Relaxed crystal structures

PtO (P42/mmc), relaxed in PBE:
{"group": "P4_2/mmc", "cell": {"a": 3.151, "c": 5.334}, "sites": [["Pt", "2c", 0, 0.5, 0], ["O", "2e", 0, 0, 0.25]]}

Pt2AgH (P3m1), relaxed in r2SCAN:
{"group": "P3m1", "cell": {"a": 2.792, "c": 7.625}, "sites": [["Ag", "1a", 0, 0, 0], ["Pt", "1b", "1/3", "2/3", 0.3124], ["Pt", "1c", "2/3", "1/3", 0.6857], ["H", "1b", "1/3", "2/3", 0.5476]]}

Ni2Pt3ZnH2 (P4/mmm), relaxed in PBE:
{"group": "P4/mmm", "cell": {"a": 2.791, "c": 11.239}, "sites": [["Zn", "1a", 0, 0, 0], ["Pt", "2h", 0.5, 0.5, 0.1621], ["Ni", "2g", 0, 0, 0.332], ["H", "2h", 0.5, 0.5, 0.3346], ["Pt", "1d", 0.5, 0.5, 0.5]]}

LiPt3Zn2H (P4/mmm), relaxed in r2SCAN:
{"group": "P4/mmm", "cell": {"a": 2.933, "c": 9.995}, "sites": [["Li", "1a", 0, 0, 0], ["H", "1c", 0.5, 0.5, 0], ["Pt", "2h", 0.5, 0.5, 0.1771], ["Zn", "2g", 0, 0, 0.3353], ["Pt", "1d", 0.5, 0.5, 0.5]]}

NaPt3Cd2H (P4/mmm), relaxed in r2SCAN:
{"group": "P4/mmm", "cell": {"a": 3.131, "c": 10.659}, "sites": [["Na", "1a", 0, 0, 0], ["H", "1c", 0.5, 0.5, 0], ["Pt", "2h", 0.5, 0.5, 0.1722], ["Cd", "2g", 0, 0, 0.3342], ["Pt", "1d", 0.5, 0.5, 0.5]]}

LiPt3Cd2H (P4/mmm), relaxed in r2SCAN:
{"group": "P4/mmm", "cell": {"a": 2.949, "c": 11.24}, "sites": [["Li", "1a", 0, 0, 0], ["H", "1c", 0.5, 0.5, 0], ["Pt", "2h", 0.5, 0.5, 0.155], ["Cd", "2g", 0, 0, 0.3274], ["Pt", "1d", 0.5, 0.5, 0.5]]}

Pt2AuH (P3m1), relaxed in r2SCAN:
{"group": "P3m1", "cell": {"a": 2.814, "c": 7.588}, "sites": [["Au", "1a", 0, 0, 0], ["Pt", "1b", "1/3", "2/3", 0.3156], ["Pt", "1c", "2/3", "1/3", 0.683], ["H", "1b", "1/3", "2/3", 0.5458]]}

LaPt2Zn2H (I4/mmm), relaxed in r2SCAN:
{"group": "I4/mmm", "cell": {"a": 3.937, "c": 13.43}, "sites": [["La", "2a", 0, 0, 0], ["H", "2b", 0, 0, 0.5], ["Zn", "4d", 0, 0.5, 0.25], ["Pt", "4e", 0, 0, 0.3722]]}

RhPdPt2H (R3m), relaxed in r2SCAN:
{"group": "R3m", "cell": {"a": 2.79, "c": 27.522}, "sites": [["Rh", "3a", 0, 0, 0], ["Pd", "3a", 0, 0, 0.7527], ["H", "3a", 0, 0, 0.3693], ["Pt", "3a", 0, 0, 0.5023], ["Pt", "3a", 0, 0, 0.2526]]}

LiPt3Hg2H (P4/mmm), relaxed in r2SCAN:
{"group": "P4/mmm", "cell": {"a": 2.952, "c": 11.5}, "sites": [["Li", "1a", 0, 0, 0], ["H", "1c", 0.5, 0.5, 0], ["Pt", "2h", 0.5, 0.5, 0.1511], ["Hg", "2g", 0, 0, 0.3259], ["Pt", "1d", 0.5, 0.5, 0.5]]}
